Relaxed structures from a DFT study of As on Ge's site at the extrinsic stacking fault on (111) in Ge (Fd-3m)

They can include metastable forms, forms that only their symmetry keeps from distorting, and reference structures, such as a clean host or a free molecule. Many lattices were held, and may come from another functional. Learned potentials proposed many of the starting structures, and made any amorphous part.

A periodic cell with the fault and a point defect at one site (1 As and 167 Ge atoms, charge +1), relaxed in r2SCAN:
168
Lattice="12.0491 -6.9566 0 0 13.9131 0 0 0 22.9983" pbc="T T T"
Ge 6.025 -3.479 2.435
Ge 10.041 -3.48 2.435
Ge 4.017 -0.005 2.432
Ge 8.034 -0.002 2.433
Ge 2.007 3.478 2.432
Ge 6.028 3.478 2.431
Ge 10.041 3.477 2.435
Ge 0.001 6.956 2.435
Ge 4.017 6.956 2.433
Ge 8.032 6.956 2.435
Ge 2.008 10.434 2.435
Ge -0.001 13.912 2.434
Ge 10.043 -1.16 3.25
Ge 4.018 2.318 3.237
Ge 2.011 5.796 3.25
Ge 6.023 5.796 3.25
Ge 10.041 5.797 3.25
Ge 4.017 9.275 3.25
Ge 8.034 -4.638 3.252
Ge 2.008 -1.158 3.25
Ge 6.027 -1.159 3.25
Ge 0.002 2.317 3.25
Ge 8.033 2.316 3.251
Ge 0.001 9.275 3.252
Ge 12.045 -4.635 5.711
Ge 6.024 -1.166 5.71
Ge 10.038 -1.159 5.708
Ge 4.017 2.317 5.696
Ge 8.037 2.32 5.711
Ge 2.003 5.798 5.71
Ge 6.029 5.798 5.71
Ge 10.042 5.798 5.708
Ge 0 9.275 5.71
Ge 4.016 9.272 5.707
Ge 8.032 9.274 5.71
Ge 2.009 12.747 5.71
Ge 10.041 -5.798 6.532
Ge 8.034 -2.32 6.532
Ge 12.046 -2.317 6.53
Ge 2.014 1.162 6.516
Ge 6.02 1.161 6.518
Ge 10.043 1.158 6.532
Ge 4.017 4.63 6.515
Ge 8.036 4.638 6.53
Ge 2.008 8.116 6.532
Ge 6.024 8.116 6.532
Ge -0.001 11.594 6.532
Ge 4.017 11.59 6.53
Ge 10.046 -5.799 9.011
Ge 8.032 -2.316 9.011
Ge 12.038 -2.312 9.008
Ge 1.974 1.139 9.001
Ge 6.059 1.139 9.004
Ge 10.038 1.158 9.011
Ge 8.044 4.643 9.007
Ge 4.017 4.678 9.001
Ge 2.012 8.112 9.01
Ge 6.022 8.112 9.01
Ge 0.002 11.599 9.01
Ge 4.017 11.581 9.008
Ge 10.034 -1.157 9.846
As 4.015 2.318 9.845
Ge 10.046 5.799 9.847
Ge 0.001 9.275 9.844
Ge 4.016 9.267 9.847
Ge 8.032 9.273 9.844
Ge 12.041 -4.618 9.855
Ge 6.012 -1.178 9.854
Ge 8.041 2.337 9.854
Ge 1.987 5.793 9.855
Ge 6.045 5.793 9.855
Ge 2.021 12.736 9.855
Ge 8.034 -4.638 12.297
Ge 12.04 -4.642 12.304
Ge 6.036 -1.166 12.304
Ge 10.044 -1.16 12.298
Ge 4.019 2.318 12.345
Ge 8.045 2.313 12.304
Ge 2.008 5.809 12.304
Ge 6.027 5.808 12.304
Ge 10.041 5.797 12.299
Ge 0.002 9.275 12.297
Ge 4.017 9.276 12.298
Ge 2 12.748 12.304
Ge 10.035 -3.476 13.124
Ge 4.017 -0.024 13.115
Ge 8.038 -0.004 13.126
Ge 12.045 0.003 13.125
Ge 1.989 3.489 13.114
Ge 6.047 3.489 13.115
Ge 10.047 3.481 13.124
Ge 4.017 6.961 13.126
Ge 8.038 6.959 13.125
Ge 12.045 6.954 13.126
Ge 2.008 10.429 13.125
Ge 6.025 10.428 13.124
Ge 6.025 -3.48 15.604
Ge 10.04 -3.478 15.604
Ge -0.001 -0.001 15.605
Ge 4.017 0.004 15.602
Ge 8.035 -0.002 15.604
Ge 2.013 3.476 15.601
Ge 6.022 3.476 15.602
Ge 10.043 3.478 15.603
Ge 0 6.957 15.604
Ge 4.017 6.957 15.604
Ge 8.034 6.956 15.604
Ge 2.009 10.434 15.604
Ge 8.034 -4.638 16.425
Ge 2.009 -1.159 16.421
Ge 6.027 -1.16 16.421
Ge 10.043 -1.16 16.425
Ge 0.001 2.319 16.42
Ge 4.018 2.319 16.426
Ge 8.035 2.318 16.42
Ge 2.009 5.798 16.42
Ge 6.026 5.797 16.421
Ge 10.041 5.797 16.425
Ge 0.002 9.276 16.425
Ge 4.017 9.276 16.425
Ge 8.033 -4.638 18.882
Ge 2.01 -1.16 18.88
Ge 6.023 -1.16 18.88
Ge 10.041 -1.16 18.883
Ge 0.001 2.319 18.88
Ge 4.017 2.318 18.885
Ge 8.032 2.319 18.88
Ge 2.007 5.795 18.88
Ge 6.026 5.795 18.881
Ge 10.042 5.797 18.883
Ge 0 9.275 18.883
Ge 4.017 9.274 18.883
Ge 10.042 -5.797 19.697
Ge 4.017 -2.32 19.698
Ge 8.033 -2.319 19.697
Ge 2.008 1.159 19.697
Ge 6.026 1.158 19.697
Ge 10.041 1.16 19.697
Ge 0 4.638 19.697
Ge 4.017 4.638 19.696
Ge 8.034 4.637 19.698
Ge 2.009 8.115 19.697
Ge 6.026 8.115 19.697
Ge 0.002 11.594 19.697
Ge 10.041 -5.798 22.157
Ge 8.033 -2.32 22.157
Ge 2.008 1.158 22.156
Ge 6.026 1.158 22.156
Ge 10.041 1.159 22.156
Ge 0 4.637 22.156
Ge 4.017 4.637 22.156
Ge 8.034 4.637 22.157
Ge 2.009 8.115 22.157
Ge 6.025 8.115 22.157
Ge 0.001 11.593 22.157
Ge 4.017 11.592 22.157
Ge 6.026 -3.479 22.974
Ge 10.042 -3.479 22.974
Ge 0.001 -0.001 22.973
Ge 4.017 -0.001 22.971
Ge 8.034 -0.001 22.973
Ge 2.009 3.477 22.971
Ge 6.026 3.477 22.971
Ge 10.042 3.477 22.974
Ge 0.001 6.956 22.974
Ge 4.017 6.956 22.972
Ge 8.033 6.956 22.974
Ge 2.009 10.434 22.974

A periodic cell with the fault and a point defect at one site (1 As and 167 Ge atoms, charge +1), relaxed in r2SCAN:
168
Lattice="12.0491 -6.9566 0 0 13.9131 0 0 0 22.9983" pbc="T T T"
Ge 10.043 -3.48 2.44
Ge 4.019 -0.002 2.435
Ge 8.035 -0.001 2.431
Ge 2.009 3.479 2.435
Ge 6.025 3.477 2.439
Ge 10.041 3.476 2.431
Ge 0 6.957 2.432
Ge 4.018 6.957 2.432
Ge 8.032 6.956 2.431
Ge 2.009 10.435 2.439
Ge 6.026 10.432 2.431
Ge -0.001 13.911 2.435
Ge 6.029 -1.162 3.246
Ge 2.01 5.8 3.246
Ge 10.039 5.795 3.245
Ge 8.034 -4.639 3.25
Ge 2.01 -1.155 3.253
Ge 10.043 -1.159 3.25
Ge 0.007 2.315 3.254
Ge 4.013 2.315 3.253
Ge 8.034 2.317 3.25
Ge 6.025 5.798 3.25
Ge 0 9.275 3.25
Ge 4.019 9.276 3.251
Ge 12.031 -4.628 5.72
Ge 6.029 -1.163 5.702
Ge 10.037 -1.157 5.708
Ge 4.036 2.329 5.719
Ge 8.037 2.321 5.708
Ge 12.048 2.313 5.708
Ge 2.008 5.802 5.702
Ge 6.029 5.801 5.708
Ge 10.036 5.794 5.702
Ge 4.016 9.269 5.708
Ge 8.028 9.277 5.708
Ge 2.008 12.73 5.719
Ge 4.028 -2.325 6.528
Ge 8.034 -2.32 6.533
Ge 2.009 1.158 6.492
Ge 6.035 1.153 6.528
Ge 10.041 1.159 6.534
Ge 0.001 4.649 6.527
Ge 4.017 4.649 6.527
Ge 8.032 4.637 6.533
Ge 12.039 4.632 6.528
Ge 2.008 8.117 6.533
Ge 6.025 8.117 6.534
Ge 10.032 8.109 6.527
Ge 4.037 -2.318 9.005
Ge 8.037 -2.322 9.011
Ge 6.034 1.141 9.004
As 2.008 1.159 9.022
Ge 10.041 1.159 9.013
Ge 8.028 4.635 9.012
Ge 12.029 4.64 9.003
Ge 0.012 4.655 9.003
Ge 4.004 4.654 9.003
Ge 2.008 8.121 9.012
Ge 6.025 8.115 9.013
Ge 10.033 8.097 9.003
Ge 8.035 -4.637 9.846
Ge 10.04 -1.163 9.846
Ge 8.029 2.319 9.846
Ge 6.023 5.792 9.846
Ge 0.002 9.277 9.846
Ge 4.013 9.276 9.846
Ge 12.009 -4.615 9.859
Ge 6.033 -1.166 9.851
Ge 4.054 2.339 9.857
Ge 2.008 5.808 9.851
Ge 10.031 5.791 9.851
Ge 2.008 12.709 9.858
Ge 6.031 -1.163 12.302
Ge 10.044 -1.158 12.298
Ge 2.009 -1.147 12.317
Ge 0.012 2.312 12.317
Ge 4.006 2.312 12.317
Ge 8.033 2.316 12.298
Ge 12.046 2.32 12.299
Ge 2.009 5.804 12.303
Ge 6.022 5.799 12.299
Ge 10.036 5.794 12.302
Ge 4.02 9.277 12.298
Ge 8.033 9.273 12.298
Ge 6.026 -3.48 13.123
Ge 10.04 -3.478 13.113
Ge 4.026 -0.006 13.13
Ge 8.035 -0.001 13.123
Ge 2.008 3.489 13.131
Ge 6.026 3.479 13.114
Ge 10.038 3.477 13.123
Ge -0.001 6.958 13.123
Ge 4.016 6.959 13.124
Ge 8.03 6.956 13.123
Ge 12.04 6.951 13.13
Ge 2.008 10.433 13.114
Ge 6.025 -3.479 15.603
Ge 10.045 -3.481 15.598
Ge 4.017 -0.001 15.61
Ge 8.034 -0.001 15.602
Ge 2.009 3.479 15.61
Ge 6.021 3.476 15.598
Ge 10.04 3.477 15.603
Ge 0 6.957 15.603
Ge 4.016 6.957 15.603
Ge 8.032 6.955 15.602
Ge 2.008 10.438 15.598
Ge -0.001 13.912 15.61
Ge 8.035 -4.638 16.42
Ge 2.009 -1.16 16.425
Ge 6.028 -1.161 16.425
Ge 10.042 -1.161 16.42
Ge 0.001 2.319 16.425
Ge 4.018 2.319 16.426
Ge 8.032 2.318 16.42
Ge 2.009 5.8 16.425
Ge 6.025 5.796 16.421
Ge 10.039 5.795 16.425
Ge 0.001 9.276 16.421
Ge 4.016 9.277 16.421
Ge 8.034 -4.638 18.879
Ge 2.008 -1.161 18.884
Ge 6.026 -1.161 18.883
Ge 10.042 -1.162 18.879
Ge 0 2.318 18.884
Ge 4.017 2.319 18.884
Ge 8.032 2.319 18.879
Ge 2.008 5.797 18.884
Ge 6.025 5.795 18.88
Ge 10.041 5.796 18.884
Ge 0.002 9.275 18.88
Ge 4.016 9.275 18.88
Ge 10.041 -5.798 19.698
Ge 4.018 -2.319 19.698
Ge 8.035 -2.32 19.698
Ge 2.009 1.159 19.697
Ge 6.026 1.159 19.698
Ge 10.042 1.159 19.692
Ge 0.001 4.637 19.698
Ge 4.017 4.638 19.699
Ge 8.032 4.636 19.698
Ge 2.009 8.117 19.699
Ge 6.026 8.116 19.692
Ge 0.001 11.593 19.698
Ge 10.042 -5.798 22.157
Ge 4.017 -2.32 22.157
Ge 8.036 -2.321 22.158
Ge 2.009 1.158 22.156
Ge 6.026 1.158 22.157
Ge 10.042 1.158 22.152
Ge 0.001 4.637 22.157
Ge 4.017 4.637 22.158
Ge 8.032 4.636 22.158
Ge 2.009 8.117 22.158
Ge 6.025 8.115 22.152
Ge 0 11.593 22.157
Ge 6.027 -3.48 22.971
Ge 10.045 -3.48 22.977
Ge 0.002 0 22.973
Ge 4.017 0 22.973
Ge 8.036 -0.001 22.971
Ge 2.01 3.477 22.973
Ge 6.024 3.476 22.977
Ge 10.041 3.476 22.971
Ge 0.001 6.957 22.971
Ge 4.018 6.957 22.971
Ge 8.033 6.956 22.971
Ge 2.01 10.437 22.977

A periodic cell with the fault and a point defect at one site (1 As and 167 Ge atoms, charge +1), relaxed in r2SCAN:
168
Lattice="12.0491 -6.9566 0 0 13.9131 0 0 0 22.9983" pbc="T T T"
Ge 10.04 -3.478 2.44
Ge 4.026 -0.006 2.424
Ge 8.036 -0.001 2.43
Ge 2.009 3.488 2.424
Ge 6.027 3.479 2.439
Ge 10.039 3.476 2.43
Ge -0.001 6.958 2.431
Ge 4.017 6.959 2.43
Ge 8.031 6.956 2.431
Ge 12.041 6.951 2.424
Ge 2.008 10.432 2.439
Ge 6.027 10.432 2.431
Ge 6.032 -1.163 3.248
Ge 2.01 -1.148 3.234
Ge 0.013 2.312 3.233
Ge 4.007 2.312 3.234
Ge 2.009 5.804 3.247
Ge 10.036 5.794 3.247
Ge 10.044 -1.158 3.253
Ge 8.034 2.316 3.252
Ge 12.047 2.32 3.252
Ge 6.023 5.799 3.252
Ge 4.02 9.277 3.253
Ge 8.033 9.272 3.253
Ge 8.036 -4.637 5.71
Ge 12.012 -4.617 5.697
Ge 6.034 -1.165 5.703
Ge 10.041 -1.164 5.709
Ge 4.054 2.339 5.698
Ge 8.03 2.32 5.709
Ge 2.008 5.808 5.703
Ge 6.024 5.793 5.709
Ge 10.031 5.791 5.703
Ge 0.002 9.277 5.709
Ge 4.014 9.276 5.709
Ge 2.008 12.71 5.698
Ge 8.037 -2.322 6.545
As 2.009 1.159 6.536
Ge 10.042 1.159 6.543
Ge 8.029 4.635 6.544
Ge 2.009 8.121 6.544
Ge 6.025 8.115 6.543
Ge 4.038 -2.317 6.551
Ge 6.034 1.141 6.551
Ge 12.03 4.64 6.553
Ge 0.013 4.654 6.553
Ge 4.005 4.653 6.553
Ge 10.034 8.097 6.553
Ge 4.027 -2.325 9.027
Ge 8.034 -2.32 9.024
Ge 6.036 1.153 9.027
Ge 10.041 1.159 9.022
Ge 0.001 4.65 9.028
Ge 4.017 4.65 9.028
Ge 8.032 4.638 9.022
Ge 12.039 4.631 9.028
Ge 2.008 8.117 9.023
Ge 6.025 8.117 9.022
Ge 10.031 8.11 9.029
Ge 2.009 1.159 9.066
Ge 12.029 -4.627 9.836
Ge 10.036 -1.157 9.848
Ge 4.036 2.33 9.837
Ge 8.037 2.321 9.847
Ge 12.047 2.312 9.847
Ge 6.029 5.8 9.847
Ge 4.016 9.269 9.847
Ge 8.027 9.277 9.848
Ge 2.008 12.729 9.837
Ge 6.028 -1.162 9.852
Ge 2.008 5.801 9.852
Ge 10.036 5.794 9.852
Ge 8.033 -4.638 12.301
Ge 2.009 -1.154 12.298
Ge 6.029 -1.161 12.304
Ge 10.043 -1.158 12.301
Ge 0.007 2.316 12.298
Ge 4.013 2.316 12.298
Ge 8.035 2.318 12.3
Ge 2.009 5.801 12.304
Ge 6.025 5.799 12.3
Ge 10.04 5.796 12.304
Ge 0 9.276 12.3
Ge 4.019 9.276 12.3
Ge 6.025 -3.479 13.122
Ge 10.042 -3.479 13.115
Ge 4.019 -0.001 13.119
Ge 8.034 0 13.122
Ge 2.009 3.481 13.12
Ge 6.024 3.478 13.114
Ge 10.041 3.477 13.122
Ge 0 6.957 13.122
Ge 4.017 6.958 13.122
Ge 8.032 6.956 13.122
Ge 12.048 6.955 13.12
Ge 2.008 10.435 13.114
Ge 6.025 -3.479 15.602
Ge 10.043 -3.48 15.597
Ge 0.001 0 15.601
Ge 4.016 0 15.6
Ge 8.033 -0.001 15.601
Ge 2.008 3.477 15.601
Ge 6.023 3.476 15.596
Ge 10.041 3.478 15.601
Ge 0 6.956 15.602
Ge 4.016 6.956 15.601
Ge 8.033 6.956 15.601
Ge 2.009 10.437 15.597
Ge 8.035 -4.637 16.419
Ge 2.009 -1.159 16.419
Ge 6.026 -1.16 16.421
Ge 10.042 -1.16 16.419
Ge 0.001 2.319 16.42
Ge 4.017 2.319 16.419
Ge 8.033 2.319 16.418
Ge 2.009 5.798 16.421
Ge 6.025 5.796 16.418
Ge 10.041 5.797 16.421
Ge 0.002 9.276 16.419
Ge 4.016 9.276 16.419
Ge 8.033 -4.638 18.877
Ge 2.008 -1.16 18.878
Ge 6.025 -1.161 18.88
Ge 10.041 -1.161 18.878
Ge 0 2.318 18.879
Ge 4.017 2.318 18.878
Ge 8.032 2.319 18.877
Ge 2.008 5.797 18.88
Ge 6.025 5.796 18.877
Ge 10.041 5.796 18.88
Ge 0.001 9.275 18.877
Ge 4.016 9.275 18.877
Ge 10.041 -5.797 19.694
Ge 4.017 -2.32 19.694
Ge 8.035 -2.32 19.696
Ge 2.009 1.159 19.691
Ge 6.026 1.159 19.694
Ge 10.042 1.159 19.691
Ge 0 4.637 19.694
Ge 4.018 4.638 19.693
Ge 8.032 4.636 19.696
Ge 2.009 8.117 19.696
Ge 6.025 8.115 19.691
Ge 0.001 11.593 19.694
Ge 8.036 -2.321 22.157
Ge 2.009 1.159 22.15
Ge 6.027 1.159 22.153
Ge 10.041 1.158 22.15
Ge 0 4.638 22.153
Ge 4.018 4.639 22.153
Ge 8.031 4.636 22.156
Ge 2.008 8.118 22.156
Ge 6.025 8.116 22.15
Ge 10.04 8.115 22.153
Ge -0.001 11.592 22.153
Ge 4.018 11.592 22.153
Ge 6.027 -3.48 22.971
Ge 10.046 -3.481 22.975
Ge 0.001 -0.001 22.964
Ge 4.018 -0.001 22.964
Ge 8.036 -0.001 22.97
Ge 2.01 3.478 22.963
Ge 6.022 3.476 22.975
Ge 10.04 3.476 22.97
Ge 0 6.958 22.971
Ge 4.018 6.958 22.97
Ge 8.032 6.956 22.97
Ge 2.009 10.438 22.975

A periodic cell with the fault and a point defect at one site (1 As and 167 Ge atoms, charge +1), relaxed in r2SCAN:
168
Lattice="12.0491 -6.9566 0 0 13.9131 0 0 0 22.9983" pbc="T T T"
Ge 10.035 -3.476 2.43
Ge 4.016 -0.023 2.437
Ge 8.037 -0.002 2.428
Ge 12.044 0.004 2.43
Ge 1.988 3.49 2.438
Ge 6.045 3.49 2.438
Ge 10.047 3.481 2.429
Ge 4.016 6.962 2.428
Ge 8.038 6.961 2.43
Ge 12.045 6.955 2.428
Ge 2.008 10.429 2.43
Ge 6.025 10.429 2.43
Ge 12.04 -4.641 3.247
Ge 6.034 -1.165 3.246
Ge 4.017 2.319 3.205
Ge 8.043 2.315 3.246
Ge 2.008 5.808 3.246
Ge 6.026 5.808 3.246
Ge 2 12.748 3.246
Ge 8.033 -4.637 3.255
Ge 10.043 -1.159 3.252
Ge 10.04 5.797 3.252
Ge 0.001 9.276 3.255
Ge 4.017 9.277 3.252
Ge 8.032 -4.638 5.712
Ge 12.04 -4.618 5.701
Ge 6.012 -1.176 5.7
Ge 10.034 -1.156 5.709
As 4.016 2.319 5.711
Ge 8.04 2.338 5.7
Ge 1.987 5.795 5.7
Ge 6.045 5.795 5.7
Ge 10.046 5.8 5.708
Ge 0 9.276 5.712
Ge 4.016 9.268 5.708
Ge 2.02 12.737 5.701
Ge 10.046 -5.798 6.545
Ge 8.032 -2.314 6.545
Ge 12.039 -2.312 6.548
Ge 10.037 1.159 6.545
Ge 8.043 4.644 6.547
Ge 2.011 8.113 6.545
Ge 6.022 8.113 6.544
Ge 0.001 11.599 6.545
Ge 4.017 11.582 6.547
Ge 1.974 1.14 6.553
Ge 6.06 1.139 6.553
Ge 4.017 4.679 6.553
Ge 10.041 -5.798 9.023
Ge 8.034 -2.319 9.023
Ge 12.046 -2.317 9.025
Ge 2.014 1.163 9.039
Ge 6.019 1.162 9.038
Ge 10.042 1.159 9.023
Ge 4.017 4.631 9.039
Ge 8.036 4.64 9.025
Ge 2.009 8.116 9.023
Ge 6.025 8.117 9.023
Ge -0.001 11.594 9.023
Ge 4.017 11.59 9.025
Ge 8.032 -4.638 9.845
Ge 12.044 -4.635 9.844
Ge 6.023 -1.165 9.844
Ge 10.038 -1.159 9.847
Ge 8.036 2.321 9.844
Ge 2.003 5.799 9.844
Ge 6.029 5.799 9.844
Ge 10.043 5.798 9.847
Ge -0.001 9.275 9.844
Ge 4.016 9.272 9.847
Ge 2.008 12.748 9.844
Ge 4.016 2.318 9.859
Ge 8.034 -4.637 12.298
Ge 2.009 -1.158 12.299
Ge 6.027 -1.158 12.299
Ge 10.043 -1.159 12.3
Ge 0.002 2.318 12.3
Ge 4.018 2.319 12.313
Ge 8.033 2.318 12.299
Ge 2.011 5.797 12.3
Ge 6.025 5.797 12.3
Ge 10.042 5.797 12.3
Ge 0.001 9.275 12.298
Ge 4.018 9.276 12.3
Ge 6.026 -3.478 13.118
Ge 10.042 -3.479 13.118
Ge 0 -0.001 13.121
Ge 4.017 -0.003 13.121
Ge 8.034 -0.001 13.12
Ge 2.006 3.479 13.122
Ge 6.027 3.479 13.121
Ge 10.041 3.477 13.118
Ge 0.001 6.956 13.118
Ge 4.017 6.957 13.12
Ge 8.033 6.956 13.118
Ge 2.009 10.435 13.118
Ge 6.026 -3.478 15.598
Ge 10.042 -3.479 15.599
Ge 0 -0.001 15.601
Ge 4.017 -0.001 15.601
Ge 8.034 -0.001 15.601
Ge 2.009 3.478 15.602
Ge 6.026 3.478 15.601
Ge 10.041 3.477 15.598
Ge 0.001 6.956 15.598
Ge 4.017 6.957 15.601
Ge 8.033 6.956 15.599
Ge 2.009 10.435 15.598
Ge 8.034 -4.638 16.417
Ge 2.01 -1.16 16.42
Ge 6.026 -1.159 16.42
Ge 10.044 -1.16 16.419
Ge 0.001 2.319 16.42
Ge 4.018 2.319 16.419
Ge 8.035 2.319 16.42
Ge 2.01 5.797 16.42
Ge 6.026 5.797 16.42
Ge 10.041 5.796 16.419
Ge 0.002 9.275 16.417
Ge 4.018 9.277 16.419
Ge 8.033 -4.638 18.876
Ge 2.008 -1.16 18.878
Ge 6.025 -1.16 18.878
Ge 10.043 -1.16 18.878
Ge 0 2.318 18.878
Ge 4.017 2.319 18.877
Ge 8.033 2.319 18.878
Ge 2.008 5.797 18.878
Ge 6.025 5.797 18.878
Ge 10.04 5.796 18.878
Ge 0 9.275 18.876
Ge 4.017 9.277 18.878
Ge 10.041 -5.797 19.692
Ge 4.017 -2.316 19.696
Ge 8.034 -2.319 19.692
Ge 2.009 1.159 19.693
Ge 6.025 1.159 19.692
Ge 10.042 1.159 19.692
Ge 0.003 4.636 19.697
Ge 4.017 4.638 19.692
Ge 8.032 4.637 19.697
Ge 2.009 8.117 19.692
Ge 6.026 8.116 19.692
Ge 0.001 11.594 19.692
Ge 10.04 -5.797 22.151
Ge 4.017 -2.318 22.157
Ge 8.034 -2.32 22.151
Ge 2.006 1.158 22.152
Ge 6.027 1.158 22.152
Ge 10.042 1.159 22.151
Ge 0.001 4.637 22.158
Ge 4.016 4.64 22.152
Ge 8.033 4.637 22.157
Ge 2.008 8.117 22.151
Ge 6.025 8.117 22.151
Ge 0 11.593 22.151
Ge 6.027 -3.478 22.97
Ge 10.041 -3.479 22.97
Ge 4.017 0.006 22.97
Ge 8.035 -0.001 22.968
Ge 2.014 3.476 22.971
Ge 6.02 3.476 22.971
Ge 10.043 3.478 22.97
Ge 0.001 6.958 22.97
Ge 4.017 6.959 22.968
Ge 8.033 6.958 22.97
Ge 2.008 10.435 22.97
Ge -0.001 13.912 22.968

A periodic cell with the fault and a point defect at one site (1 As and 167 Ge atoms, charge +1), relaxed in r2SCAN:
168
Lattice="12.0491 -6.9566 0 0 13.9131 0 0 0 22.9983" pbc="T T T"
Ge 6.019 -3.475 2.432
Ge 10.021 -3.481 2.422
As 0 0 2.437
Ge 4.026 0.018 2.423
Ge 8.034 -0.001 2.433
Ge 2.03 3.477 2.423
Ge 6.03 3.481 2.432
Ge 10.053 3.46 2.423
Ge 0.001 6.95 2.432
Ge 4.018 6.956 2.433
Ge 8.025 6.975 2.423
Ge 1.998 10.418 2.423
Ge 8.023 -4.632 3.266
Ge 2.046 -1.181 3.273
Ge 6.023 -1.16 3.263
Ge 10.045 -1.162 3.264
Ge 4.027 2.324 3.267
Ge 8.034 2.321 3.264
Ge 0.002 2.364 3.274
Ge 2.007 5.795 3.264
Ge 6.029 5.796 3.264
Ge 10.003 5.774 3.274
Ge 0.001 9.264 3.267
Ge 4.017 9.278 3.264
Ge 8.028 -4.635 5.722
Ge 1.998 -1.154 5.736
Ge 6.026 -1.156 5.72
Ge 10.039 -1.161 5.72
Ge 0.001 2.305 5.737
Ge 4.022 2.321 5.723
Ge 8.036 2.316 5.72
Ge 2.011 5.795 5.72
Ge 6.024 5.799 5.72
Ge 10.053 5.803 5.737
Ge 0.001 9.268 5.723
Ge 4.014 9.272 5.72
Ge 4.02 -2.32 6.535
Ge 8.032 -2.318 6.545
Ge 6.028 1.161 6.546
Ge 10.042 1.157 6.545
Ge 0.001 4.639 6.535
Ge 4.019 4.638 6.545
Ge 8.033 4.637 6.535
Ge 2.009 8.113 6.546
Ge 6.024 8.117 6.545
Ge 10.033 -5.792 6.55
Ge 2.018 1.164 6.551
Ge 0.002 11.584 6.551
Ge 10.042 -5.797 9.03
Ge 4.016 -2.318 9.019
Ge 8.034 -2.319 9.024
Ge 2.01 1.159 9.03
Ge 6.027 1.16 9.025
Ge 10.042 1.159 9.025
Ge 0.001 4.634 9.02
Ge 4.017 4.637 9.025
Ge 8.037 4.64 9.02
Ge 2.009 8.115 9.025
Ge 6.025 8.115 9.024
Ge 0.002 11.593 9.03
Ge 8.031 -4.638 9.844
Ge 2.01 -1.161 9.845
Ge 6.024 -1.161 9.842
Ge 10.042 -1.161 9.842
Ge 0.001 2.318 9.845
Ge 4.019 2.319 9.845
Ge 8.034 2.32 9.842
Ge 2.007 5.795 9.842
Ge 6.026 5.795 9.841
Ge 10.042 5.796 9.845
Ge 0.001 9.273 9.845
Ge 4.016 9.275 9.842
Ge 8.034 -4.638 12.298
Ge 2.011 -1.16 12.299
Ge 6.026 -1.161 12.297
Ge 10.044 -1.16 12.297
Ge 0.002 2.319 12.299
Ge 4.018 2.319 12.299
Ge 8.034 2.32 12.297
Ge 2.008 5.797 12.297
Ge 6.027 5.796 12.296
Ge 10.042 5.797 12.299
Ge 0.002 9.276 12.299
Ge 4.019 9.277 12.297
Ge 6.026 -3.479 13.118
Ge 10.042 -3.479 13.116
Ge 0.001 0 13.115
Ge 4.018 0 13.117
Ge 8.034 0 13.113
Ge 2.009 3.478 13.117
Ge 6.025 3.477 13.118
Ge 10.042 3.478 13.117
Ge 0.001 6.957 13.118
Ge 4.017 6.956 13.113
Ge 8.033 6.956 13.117
Ge 2.009 10.434 13.117
Ge 6.026 -3.479 15.598
Ge 10.041 -3.478 15.596
Ge 0 0 15.595
Ge 4.017 0 15.597
Ge 8.033 0 15.594
Ge 2.008 3.478 15.597
Ge 6.024 3.477 15.599
Ge 10.041 3.478 15.597
Ge 0 6.957 15.598
Ge 4.016 6.957 15.593
Ge 8.032 6.956 15.596
Ge 2.008 10.435 15.597
Ge 8.036 -4.639 16.419
Ge 2.008 -1.159 16.415
Ge 6.026 -1.159 16.415
Ge 10.041 -1.159 16.415
Ge 0.001 2.319 16.415
Ge 4.015 2.318 16.42
Ge 8.034 2.318 16.415
Ge 2.01 5.798 16.415
Ge 6.024 5.798 16.415
Ge 10.042 5.798 16.415
Ge 0.001 9.278 16.419
Ge 4.018 9.275 16.415
Ge 8.033 -4.638 18.879
Ge 2.01 -1.161 18.874
Ge 6.025 -1.159 18.873
Ge 10.04 -1.159 18.872
Ge 0 2.32 18.873
Ge 4.016 2.318 18.88
Ge 8.032 2.318 18.873
Ge 2.008 5.798 18.872
Ge 6.023 5.797 18.872
Ge 10.039 5.796 18.874
Ge 0 9.276 18.879
Ge 4.016 9.274 18.873
Ge 10.047 -5.8 19.693
Ge 4.019 -2.32 19.688
Ge 8.034 -2.318 19.691
Ge 2.003 1.156 19.692
Ge 6.026 1.159 19.691
Ge 10.04 1.159 19.691
Ge 0 4.64 19.688
Ge 4.016 4.639 19.691
Ge 8.031 4.637 19.688
Ge 2.01 8.116 19.691
Ge 6.024 8.115 19.691
Ge 0 11.6 19.692
Ge 4.021 -2.322 22.146
Ge 8.028 -2.315 22.149
Ge 6.03 1.162 22.149
Ge 10.041 1.154 22.149
Ge 0 4.642 22.146
Ge 4.021 4.64 22.149
Ge 8.029 4.635 22.146
Ge 2.008 8.11 22.149
Ge 6.019 8.118 22.149
Ge 10.022 -5.786 22.159
Ge 2.028 1.169 22.158
Ge 0.001 11.571 22.157
Ge 0.002 0 22.93
Ge 6.027 -3.479 22.973
Ge 10.04 -3.467 22.965
Ge 4.027 -0.005 22.966
Ge 8.034 0.001 22.973
Ge 2.009 3.489 22.966
Ge 6.024 3.479 22.973
Ge 10.033 3.473 22.966
Ge 0 6.957 22.973
Ge 4.017 6.956 22.973
Ge 8.024 6.952 22.966
Ge 2.019 10.429 22.967
